Relaxed structures: Pnma PdSi(111) on F-43m AlSb(110)

3 cells of PdSi(111) on 5 of AlSb(110), with [1-21] along [1-11]; the film is strained by +4.0% and −3.4% in the plane and −0.3% along its normal. The learned potential PET-MAD placed the film on the substrate, for up to three pairs of terminations. DFT then relaxed up to 6 Å on each side of the interface, with the rest of the substrate held and the rest of the film rigid, and the same atoms of each slab alone.

The interface (55 Al, 60 Pd, 55 Sb and 60 Si atoms), relaxed in r2SCAN+rVV10:
230
Lattice="-8.7189 6.1652 0 -4.3594 -12.3304 0 0 0 50.4" pbc="T T F"
Sb -6.543 -10.596 7.63
Sb -10.903 -4.431 7.63
Sb -6.543 -4.431 7.63
Sb -2.184 -4.431 7.63
Sb -6.543 1.735 7.63
Al -4.366 -11.844 8.44
Al -8.726 -5.679 8.44
Al -4.366 -5.679 8.44
Al -8.726 0.486 8.44
Al -4.366 0.486 8.44
Al -6.537 -9.275 9.957
Al -10.896 -3.109 9.957
Al -6.537 -3.109 9.957
Al -2.177 -3.109 9.957
Al -6.537 3.056 9.957
Sb -8.717 -7.724 10.096
Sb -4.357 -7.724 10.096
Sb -8.717 -1.559 10.096
Sb -4.357 -1.559 10.096
Sb -8.717 4.606 10.096
Sb -6.538 -10.76 12.21
Sb -10.897 -4.595 12.21
Sb -6.538 -4.595 12.21
Sb -2.178 -4.595 12.21
Sb -6.538 1.571 12.21
Al -4.36 -12.31 12.256
Al -8.72 -6.145 12.256
Al -4.36 -6.145 12.256
Al -8.72 0.02 12.256
Al -4.36 0.02 12.256
Al -6.539 -9.248 14.413
Sb -8.719 -7.707 14.413
Sb -4.359 -7.707 14.413
Al -10.899 -3.083 14.413
Al -6.539 -3.083 14.413
Al -2.18 -3.083 14.413
Sb -8.719 -1.541 14.413
Sb -4.359 -1.541 14.413
Al -6.539 3.083 14.413
Sb -8.719 4.624 14.413
Al -8.719 -6.165 16.592
Al -4.359 -6.165 16.592
Sb -10.899 -4.624 16.592
Sb -6.539 -4.624 16.592
Sb -2.18 -4.624 16.592
Al -8.719 0 16.592
Al -4.359 0 16.592
Al 0 0 16.592
Sb -6.539 1.541 16.592
Sb -2.18 1.541 16.592
Al -6.539 -9.248 18.772
Sb -8.719 -7.707 18.772
Sb -4.359 -7.707 18.772
Al -10.899 -3.083 18.772
Al -6.539 -3.083 18.772
Al -2.18 -3.083 18.772
Sb -8.719 -1.541 18.772
Sb -4.359 -1.541 18.772
Al -6.539 3.083 18.772
Sb -8.719 4.624 18.772
Al -8.719 -6.165 20.952
Al -4.359 -6.165 20.952
Sb -10.899 -4.624 20.952
Sb -6.539 -4.624 20.952
Sb -2.18 -4.624 20.952
Al -8.719 0 20.952
Al -4.359 0 20.952
Al 0 0 20.952
Sb -6.539 1.541 20.952
Sb -2.18 1.541 20.952
Al -6.539 -9.248 23.132
Sb -8.719 -7.707 23.132
Sb -4.359 -7.707 23.132
Al -10.899 -3.083 23.132
Al -6.539 -3.083 23.132
Al -2.18 -3.083 23.132
Sb -8.719 -1.541 23.132
Sb -4.359 -1.541 23.132
Al -6.539 3.083 23.132
Sb -8.719 4.624 23.132
Sb -6.526 1.487 25.225
Al -8.706 -6.168 25.321
Sb -10.894 -4.621 25.318
Sb -6.538 -4.635 25.253
Sb -2.217 -4.62 25.34
Al -8.748 0.029 25.313
Al -4.32 0.02 25.259
Sb -2.142 1.508 25.284
Al -4.385 -6.197 25.355
Al -8.699 6.116 25.352
Al -6.544 -2.958 27.298
Al -6.445 3.066 27.313
Al -10.886 -2.944 27.411
Sb -4.32 -1.47 27.445
Al -6.585 -9.374 27.5
Sb -8.663 -7.737 27.498
Al -2.207 -3.093 27.541
Sb -8.673 4.507 27.533
Sb -4.457 -7.781 27.577
Sb -8.713 -1.412 27.551
Sb -10.762 -4.708 29.349
Sb -6.653 -4.54 29.381
Sb -6.638 1.762 29.607
Sb -6.203 -10.965 29.678
Sb -2.376 -4.812 29.7
Al -8.676 -6.298 29.761
Al -4.673 -6.268 29.826
Al -8.424 5.951 29.801
Al -4.852 -0.746 29.968
Al -8.198 -0.469 30.067
Pd -5.104 -8.602 30.892
Pd -6.565 -2.347 31.015
Pd -7.971 3.776 31.032
Pd -9.398 -8.701 31.225
Pd -10.828 -2.678 31.238
Pd -3.577 -2.634 31.275
Si -5.179 1.283 31.848
Pd -3.021 0.053 31.905
Si -7.227 -8.127 31.976
Si -10.89 -4.921 32.014
Si -1.43 -2.025 32.038
Pd -10.108 0.033 32.04
Si -3.614 -4.901 32.05
Si -8.716 -2.058 32.14
Si -5.831 -10.423 32.302
Pd -8.678 -6.191 32.286
Si -7.27 -4.262 32.273
Si -8.726 1.967 32.378
Si -3.574 -7.493 32.474
Pd -5.683 -6.275 32.452
Pd -8.683 6.047 32.497
Si -10.861 -7.437 32.585
Si -5.069 -1.28 32.611
Pd -7.252 -0.088 32.563
Pd -3.718 -9.864 33.446
Pd -5.145 -3.671 33.481
Pd -6.543 2.48 33.534
Pd -3.594 2.329 33.567
Pd -9.419 -3.873 33.713
Pd -2.13 -3.889 33.748
Si -3.564 -0.055 34.397
Si -10.846 -0.094 34.452
Pd -7.272 -7.466 34.632
Si -9.421 -6.275 34.585
Pd -8.73 -1.331 34.692
Pd -1.451 -1.319 34.681
Si -5.835 -9.486 34.821
Si -7.235 -3.338 34.843
Si -4.323 -11.712 34.913
Pd -4.285 -7.559 34.946
Si -5.752 -5.565 34.898
Si -7.206 0.588 34.941
Si -8.679 2.824 34.857
Pd -5.713 -1.405 35.049
Pd -7.218 4.773 35.011
Si -10.872 -2.632 35.204
Si -3.566 -2.617 35.226
Si -5.021 3.533 35.22
Pd -10.836 -5.015 36.038
Pd -3.562 -5.035 36.02
Pd -4.992 1.142 35.983
Pd -7.877 -5.225 36.301
Pd -9.33 0.941 36.301
Pd -2.064 0.941 36.301
Si -7.822 -7.645 37.097
Si -9.275 -1.48 37.097
Si -2.01 -1.48 37.097
Pd -5.642 -8.817 37.302
Pd -7.095 -2.652 37.302
Pd -8.548 3.513 37.302
Si -4.221 -10.878 37.435
Si -5.674 -4.713 37.435
Si -7.127 1.452 37.435
Si -11.399 -6.889 37.488
Si -4.133 -6.889 37.488
Si -5.586 -0.724 37.488
Pd -11.432 -2.783 37.624
Pd -4.167 -2.783 37.624
Pd -5.62 3.382 37.624
Si -9.251 -3.956 37.828
Si -1.985 -3.956 37.828
Si -3.438 2.21 37.828
Pd -9.235 -6.382 38.628
Pd -10.688 -0.216 38.628
Pd -3.422 -0.216 38.628
Pd -6.295 -6.56 38.861
Pd -7.748 -0.395 38.861
Pd -0.482 -0.395 38.861
Si -6.273 -8.964 39.711
Si -7.726 -2.799 39.711
Si -9.179 3.367 39.711
Pd -4.121 -10.139 39.805
Pd -5.574 -3.974 39.805
Pd -7.027 2.192 39.805
Si -11.392 -6.047 40.039
Si -4.127 -6.047 40.039
Si -5.58 0.119 40.039
Si -9.924 -8.218 40.174
Pd -9.916 -4.093 40.168
Pd -2.65 -4.093 40.168
Si -11.377 -2.053 40.174
Si -4.112 -2.053 40.174
Pd -4.103 2.073 40.168
Si -7.707 -5.276 40.397
Si -9.161 0.889 40.397
Si -1.895 0.889 40.397
Pd -7.699 -7.669 41.109
Pd -9.152 -1.503 41.109
Pd -1.887 -1.503 41.109
Pd -4.793 -7.946 41.541
Pd -6.246 -1.78 41.541
Pd -7.699 4.385 41.541
Si -4.829 -10.232 42.295
Si -6.282 -4.067 42.295
Si -7.735 2.099 42.295
Pd -11.426 -5.367 42.386
Pd -4.16 -5.367 42.386
Pd -5.613 0.798 42.386
Si -9.813 -7.424 42.638
Pd -8.504 -5.332 42.628
Si -11.267 -1.258 42.638
Si -4.001 -1.258 42.638
Pd -9.957 0.833 42.628
Pd -2.691 0.833 42.628
Si -10.088 -3.391 42.666
Si -2.823 -3.391 42.666
Si -4.276 2.774 42.666
Si -6.31 -6.476 42.878
Si -7.763 -0.311 42.878
Si -0.498 -0.311 42.878

The strained slab of Pnma PdSi(111) alone (60 Pd and 60 Si atoms), relaxed in r2SCAN+rVV10:
120
Lattice="-8.7189 6.1652 0 -4.3594 -12.3304 0 0 0 25.6" pbc="T T F"
Pd -5.062 -8.626 6.93
Pd -6.515 -2.46 6.931
Pd -7.968 3.705 6.931
Pd -10.804 -2.7 7.204
Pd -3.538 -2.7 7.204
Pd -4.992 3.465 7.204
Si -10.899 -5.012 7.629
Si -3.633 -5.012 7.629
Si -5.087 1.153 7.629
Si -7.194 -8.172 7.814
Si -8.648 -2.007 7.814
Si -1.382 -2.007 7.814
Pd -8.671 -6.226 8.043
Pd -10.125 -0.061 8.043
Pd -2.859 -0.061 8.043
Si -5.792 -10.467 8.092
Si -7.245 -4.302 8.092
Si -8.698 1.863 8.092
Si -10.846 -7.415 8.299
Si -3.581 -7.415 8.299
Pd -5.771 -6.234 8.312
Si -5.034 -1.25 8.3
Pd -7.225 -0.068 8.312
Pd -8.678 6.097 8.312
Pd -3.626 -9.894 9.307
Pd -5.079 -3.729 9.307
Pd -6.532 2.436 9.307
Pd -9.36 -3.91 9.492
Pd -2.095 -3.91 9.492
Pd -3.548 2.255 9.492
Si -9.4 -6.268 10.299
Si -10.854 -0.103 10.299
Si -3.588 -0.103 10.299
Pd -7.25 -7.516 10.473
Pd -8.703 -1.351 10.473
Pd -1.437 -1.35 10.473
Si -5.759 -9.527 10.585
Si -7.212 -3.362 10.585
Si -8.665 2.803 10.585
Si -4.299 -11.752 10.692
Si -5.752 -5.587 10.692
Si -7.205 0.578 10.692
Pd -4.27 -7.58 10.771
Pd -5.723 -1.415 10.771
Pd -7.176 4.75 10.771
Si -10.828 -2.642 10.986
Si -3.562 -2.642 10.986
Si -5.015 3.524 10.986
Pd -10.823 -5.036 11.81
Pd -3.557 -5.036 11.81
Pd -5.011 1.129 11.81
Pd -7.881 -5.227 12.079
Pd -9.334 0.938 12.079
Pd -2.068 0.938 12.079
Si -7.826 -7.648 12.875
Si -9.28 -1.483 12.875
Si -2.014 -1.483 12.875
Pd -5.646 -8.82 13.08
Pd -7.099 -2.655 13.08
Pd -8.552 3.51 13.08
Si -4.225 -10.881 13.213
Si -5.678 -4.715 13.213
Si -7.131 1.45 13.213
Si -11.403 -6.891 13.267
Si -4.137 -6.891 13.267
Si -5.59 -0.726 13.267
Pd -11.436 -2.786 13.403
Pd -4.171 -2.786 13.403
Pd -5.624 3.379 13.403
Si -9.255 -3.958 13.606
Si -1.989 -3.958 13.606
Si -3.442 2.207 13.606
Pd -9.239 -6.384 14.407
Pd -10.692 -0.219 14.407
Pd -3.426 -0.219 14.407
Pd -6.299 -6.563 14.639
Pd -7.752 -0.397 14.639
Pd -0.486 -0.397 14.639
Si -6.277 -8.966 15.49
Si -7.73 -2.801 15.49
Si -9.183 3.364 15.49
Pd -4.125 -10.141 15.583
Pd -5.578 -3.976 15.583
Pd -7.032 2.189 15.583
Si -11.396 -6.049 15.817
Si -4.131 -6.049 15.817
Si -5.584 0.116 15.817
Pd -9.92 -4.095 15.946
Pd -2.654 -4.095 15.946
Pd -4.107 2.07 15.946
Si -9.928 -8.221 15.952
Si -11.381 -2.055 15.952
Si -4.116 -2.055 15.952
Si -7.712 -5.278 16.175
Si -9.165 0.887 16.175
Si -1.899 0.887 16.175
Pd -7.704 -7.671 16.887
Pd -9.157 -1.506 16.887
Pd -1.891 -1.506 16.887
Pd -4.797 -7.948 17.319
Pd -6.25 -1.783 17.319
Pd -7.703 4.382 17.319
Si -4.833 -10.234 18.073
Si -6.286 -4.069 18.073
Si -7.739 2.096 18.073
Pd -11.43 -5.37 18.165
Pd -4.164 -5.37 18.165
Pd -5.617 0.795 18.165
Si -9.818 -7.426 18.416
Pd -8.508 -5.335 18.407
Si -10.092 -3.393 18.444
Si -2.827 -3.393 18.444
Si -11.271 -1.261 18.416
Si -4.005 -1.261 18.416
Pd -9.961 0.83 18.407
Pd -2.696 0.831 18.407
Si -4.28 2.772 18.444
Si -6.314 -6.478 18.657
Si -7.768 -0.313 18.657
Si -0.502 -0.313 18.657

The interface (55 Al, 60 Pd, 55 Sb and 60 Si atoms), relaxed in r2SCAN+rVV10:
230
Lattice="-8.7189 6.1652 0 -4.3594 -12.3304 0 0 0 50.4" pbc="T T F"
Sb -6.543 -10.596 7.438
Sb -10.903 -4.431 7.438
Sb -6.543 -4.431 7.438
Sb -2.184 -4.431 7.438
Sb -6.543 1.735 7.438
Al -4.366 -11.844 8.249
Al -8.726 -5.679 8.249
Al -4.366 -5.679 8.249
Al -8.726 0.486 8.249
Al -4.366 0.486 8.249
Al -6.537 -9.275 9.766
Al -10.896 -3.109 9.766
Al -6.537 -3.109 9.766
Al -2.177 -3.109 9.766
Al -6.537 3.056 9.766
Sb -8.717 -7.724 9.905
Sb -4.357 -7.724 9.905
Sb -8.717 -1.559 9.905
Sb -4.357 -1.559 9.905
Sb -8.717 4.606 9.905
Sb -6.538 -10.76 12.019
Sb -10.897 -4.595 12.019
Sb -6.538 -4.595 12.019
Sb -2.178 -4.595 12.019
Sb -6.538 1.571 12.019
Al -4.36 -12.31 12.064
Al -8.72 -6.145 12.064
Al -4.36 -6.145 12.064
Al -8.72 0.02 12.064
Al -4.36 0.02 12.064
Al -6.539 -9.248 14.221
Sb -8.719 -7.707 14.221
Sb -4.359 -7.707 14.221
Al -10.899 -3.083 14.221
Al -6.539 -3.083 14.221
Al -2.18 -3.083 14.221
Sb -8.719 -1.541 14.221
Sb -4.359 -1.541 14.221
Al -6.539 3.083 14.221
Sb -8.719 4.624 14.221
Al -8.719 -6.165 16.401
Al -4.359 -6.165 16.401
Sb -10.899 -4.624 16.401
Sb -6.539 -4.624 16.401
Sb -2.18 -4.624 16.401
Al -8.719 0 16.401
Al -4.359 0 16.401
Al 0 0 16.401
Sb -6.539 1.541 16.401
Sb -2.18 1.541 16.401
Al -6.539 -9.248 18.581
Sb -8.719 -7.707 18.581
Sb -4.359 -7.707 18.581
Al -10.899 -3.083 18.581
Al -6.539 -3.083 18.581
Al -2.18 -3.083 18.581
Sb -8.719 -1.541 18.581
Sb -4.359 -1.541 18.581
Al -6.539 3.083 18.581
Sb -8.719 4.624 18.581
Al -8.719 -6.165 20.761
Al -4.359 -6.165 20.761
Sb -10.899 -4.624 20.761
Sb -6.539 -4.624 20.761
Sb -2.18 -4.624 20.761
Al -8.719 0 20.761
Al -4.359 0 20.761
Al 0 0 20.761
Sb -6.539 1.541 20.761
Sb -2.18 1.541 20.761
Al -6.539 -9.248 22.94
Sb -8.719 -7.707 22.94
Sb -4.359 -7.707 22.94
Al -10.899 -3.083 22.94
Al -6.539 -3.083 22.94
Al -2.18 -3.083 22.94
Sb -8.719 -1.541 22.94
Sb -4.359 -1.541 22.94
Al -6.539 3.083 22.94
Sb -8.719 4.624 22.94
Sb -2.184 -4.676 25.048
Al -4.381 -12.28 25.067
Sb -6.567 -10.76 25.127
Al -4.353 -6.189 25.128
Sb -6.541 -4.696 25.07
Sb -10.924 -4.607 25.102
Al -8.717 -0.017 25.101
Sb -6.51 1.462 25.08
Al -8.765 -6.18 25.153
Al -4.33 -0.08 25.201
Sb -8.729 4.569 27.137
Al -6.544 -9.085 27.223
Al -6.526 -3.118 27.182
Al -2.115 -3.144 27.189
Sb -8.713 -1.666 27.186
Al -6.585 3.057 27.181
Al -10.99 -3.046 27.257
Sb -8.813 -7.72 27.358
Sb -4.375 -7.559 27.419
Sb -4.314 -1.666 27.423
Sb -2.128 1.437 29.114
Sb -1.911 -4.841 29.231
Sb -11.155 -4.754 29.295
Sb -6.471 1.418 29.282
Sb -6.835 -4.636 29.408
Al -8.505 -0.418 29.5
Al -0.141 -0.345 29.451
Al -4.293 -0.054 29.591
Al -8.967 -6.337 29.67
Al -4.27 -6.153 29.769
Pd -6.389 -8.615 30.956
Pd -7.905 -2.361 31.053
Pd -9.368 3.848 31.05
Si -4.222 -8.006 31.742
Si -11.651 -3.861 31.719
Si -5.684 -1.82 31.695
Si -9.595 1.485 31.653
Si -5.948 2.331 31.746
Pd -5.831 -5.871 31.799
Si -8.023 -4.67 31.798
Pd -7.371 0.287 31.831
Si -2.223 1.448 31.751
Si -7.178 4.387 31.8
Pd -4.314 -12.073 31.993
Si -8.016 -7.301 32.029
Si -4.454 -3.834 32.054
Si -9.63 -1.086 32.105
Pd -4.375 0.105 32.128
Pd -10.068 -6.03 32.151
Pd -2.993 -5.971 32.155
Si -2.258 -1.067 32.216
Pd -8.203 -9.585 33.04
Pd -9.629 -3.399 33.105
Pd -2.3 -3.415 33.176
Pd -5.136 -9.783 33.406
Pd -8.077 2.549 33.369
Pd -6.596 -3.632 33.468
Si -6.564 -6.016 34.148
Si -8.017 0.174 34.146
Si -0.787 0.177 34.222
Pd -4.426 -7.246 34.349
Pd -7.342 5.127 34.319
Pd -5.874 -1.033 34.355
Si -11.679 -3.082 34.482
Si -4.413 -3.07 34.524
Si -5.906 3.089 34.467
Pd -8.724 -7.313 34.602
Si -10.184 -5.294 34.565
Si -2.931 -5.315 34.585
Si -4.402 0.911 34.56
Pd -10.144 -1.152 34.679
Pd -2.935 -1.123 34.684
Si -6.6 -8.537 34.836
Si -8.017 -2.342 34.893
Si -9.484 3.813 34.881
Pd -8.007 -4.77 35.695
Pd -9.456 1.404 35.67
Pd -2.204 1.422 35.713
Pd -12.293 -4.966 35.98
Pd -5.036 -4.978 35.984
Pd -6.496 1.21 35.984
Si -5.015 -7.373 36.756
Si -6.468 -1.208 36.756
Si -7.921 4.957 36.756
Pd -11.554 -2.38 36.961
Pd -4.288 -2.38 36.961
Pd -5.741 3.785 36.961
Si -8.591 -6.617 37.148
Si -10.133 -4.441 37.094
Si -2.867 -4.441 37.094
Si -10.045 -0.452 37.148
Si -2.779 -0.452 37.148
Si -4.32 1.724 37.094
Pd -7.172 -8.677 37.283
Pd -8.625 -2.512 37.283
Pd -1.359 -2.512 37.283
Si -4.99 -9.849 37.487
Si -6.444 -3.684 37.487
Si -7.897 2.482 37.487
Pd -6.425 -6.106 38.283
Pd -7.878 0.06 38.283
Pd -0.613 0.06 38.283
Pd -10.735 -6.288 38.532
Pd -3.469 -6.288 38.532
Pd -4.922 -0.123 38.532
Si -3.475 -8.699 39.34
Si -4.928 -2.533 39.34
Si -6.382 3.632 39.34
Pd -10.036 -3.714 39.506
Pd -2.771 -3.714 39.506
Pd -4.224 2.451 39.506
Si -8.568 -5.739 39.68
Si -10.021 0.426 39.68
Si -2.755 0.426 39.68
Si -7.1 -7.959 39.803
Si -8.553 -1.793 39.803
Si -1.288 -1.793 39.803
Pd -5.643 -9.985 39.853
Pd -7.096 -3.82 39.853
Pd -8.55 2.345 39.853
Si -12.162 -5.01 40.057
Si -4.896 -5.01 40.057
Si -6.349 1.156 40.057
Pd -4.906 -7.375 40.725
Pd -6.359 -1.21 40.725
Pd -7.812 4.955 40.725
Pd -9.226 -7.615 41.068
Pd -10.679 -1.45 41.068
Pd -3.413 -1.45 41.068
Si -10.71 -3.837 41.992
Si -3.444 -3.837 41.992
Si -4.898 2.328 41.992
Pd -8.601 -5.094 42.083
Pd -10.055 1.071 42.083
Pd -2.789 1.071 42.083
Pd -4.209 -11.285 42.289
Si -7.018 -7.142 42.258
Pd -5.662 -5.12 42.289
Si -8.472 -0.977 42.258
Si -1.206 -0.977 42.258
Pd -7.115 1.046 42.289
Si -5.848 -9.26 42.435
Si -7.301 -3.095 42.435
Si -8.754 3.07 42.435
Si -10.749 -6.294 42.633
Si -3.484 -6.294 42.633
Si -4.937 -0.129 42.633
Pd -3.651 -8.627 43.032
Pd -5.104 -2.462 43.032
Pd -6.557 3.703 43.032

The strained slab of Pnma PdSi(111) alone (60 Pd and 60 Si atoms), relaxed in r2SCAN+rVV10:
120
Lattice="-8.7189 6.1652 0 -4.3594 -12.3304 0 0 0 25.6" pbc="T T F"
Pd -6.38 -8.623 6.871
Pd -7.833 -2.458 6.871
Pd -9.286 3.707 6.871
Si -7.992 -4.782 7.253
Si -9.445 1.383 7.253
Si -2.179 1.383 7.253
Si -4.182 -7.947 7.4
Si -5.636 -1.782 7.4
Si -7.089 4.383 7.4
Pd -4.333 -12.134 7.639
Pd -5.786 -5.969 7.639
Si -11.739 -3.904 7.627
Si -4.473 -3.905 7.627
Pd -7.239 0.197 7.639
Si -5.926 2.261 7.627
Pd -10.143 -5.97 7.819
Pd -2.878 -5.97 7.819
Pd -4.331 0.195 7.82
Si -8.018 -7.229 7.854
Si -9.472 -1.064 7.854
Si -2.206 -1.064 7.854
Pd -8.114 -9.609 8.822
Pd -9.567 -3.443 8.822
Pd -2.301 -3.443 8.822
Pd -5.119 -9.883 9.16
Pd -6.572 -3.718 9.16
Pd -8.025 2.447 9.16
Si -6.589 -6.053 9.858
Si -8.043 0.112 9.858
Si -0.777 0.112 9.858
Pd -4.413 -7.265 10.042
Pd -5.866 -1.1 10.042
Pd -7.319 5.065 10.042
Si -11.659 -3.115 10.133
Si -4.394 -3.115 10.133
Si -5.847 3.05 10.133
Si -10.191 -5.336 10.222
Si -2.925 -5.337 10.222
Si -4.378 0.829 10.222
Pd -8.713 -7.35 10.373
Pd -10.167 -1.184 10.373
Pd -2.901 -1.184 10.373
Si -6.565 -8.565 10.56
Si -8.018 -2.4 10.56
Si -9.472 3.765 10.56
Pd -8.021 -4.795 11.39
Pd -9.474 1.37 11.39
Pd -2.208 1.37 11.39
Pd -12.306 -4.984 11.653
Pd -5.04 -4.984 11.653
Pd -6.494 1.181 11.653
Si -5.035 -7.401 12.436
Si -6.488 -1.236 12.436
Si -7.941 4.929 12.436
Pd -11.573 -2.408 12.641
Pd -4.307 -2.408 12.641
Pd -5.761 3.757 12.641
Si -8.611 -6.644 12.828
Si -10.152 -4.469 12.774
Si -2.886 -4.469 12.774
Si -10.064 -0.479 12.828
Si -2.798 -0.479 12.828
Si -4.34 1.697 12.774
Pd -7.191 -8.704 12.963
Pd -8.645 -2.539 12.963
Pd -1.379 -2.539 12.963
Si -5.01 -9.876 13.168
Si -6.463 -3.711 13.168
Si -7.916 2.454 13.168
Pd -6.445 -6.133 13.963
Pd -7.898 0.032 13.963
Pd -0.632 0.032 13.963
Pd -10.754 -6.316 14.212
Pd -3.489 -6.316 14.212
Pd -4.942 -0.15 14.212
Si -3.495 -8.726 15.02
Si -4.948 -2.561 15.02
Si -6.401 3.604 15.02
Pd -10.056 -3.741 15.186
Pd -2.79 -3.741 15.186
Pd -4.243 2.424 15.186
Si -8.588 -5.767 15.36
Si -10.041 0.398 15.36
Si -2.775 0.398 15.36
Pd -5.663 -10.013 15.533
Si -7.12 -7.986 15.483
Pd -7.116 -3.847 15.533
Si -8.573 -1.821 15.483
Si -1.307 -1.821 15.483
Pd -8.569 2.318 15.533
Si -12.181 -5.037 15.737
Si -4.916 -5.037 15.737
Si -6.369 1.128 15.737
Pd -4.926 -7.403 16.405
Pd -6.379 -1.238 16.405
Pd -7.832 4.928 16.405
Pd -9.245 -7.643 16.748
Pd -10.698 -1.478 16.748
Pd -3.433 -1.478 16.748
Si -10.73 -3.864 17.672
Si -3.464 -3.864 17.672
Si -4.917 2.301 17.672
Pd -8.621 -5.122 17.763
Pd -10.074 1.043 17.763
Pd -2.808 1.043 17.763
Si -7.038 -7.17 17.938
Si -8.491 -1.005 17.938
Si -1.225 -1.005 17.938
Pd -4.228 -11.312 17.969
Pd -5.681 -5.147 17.969
Pd -7.134 1.018 17.969
Si -5.867 -9.288 18.116
Si -7.32 -3.122 18.116
Si -8.773 3.043 18.116
Si -10.769 -6.321 18.313
Si -3.503 -6.321 18.313
Si -4.956 -0.156 18.313
Pd -3.671 -8.654 18.712
Pd -5.124 -2.489 18.712
Pd -6.577 3.676 18.712
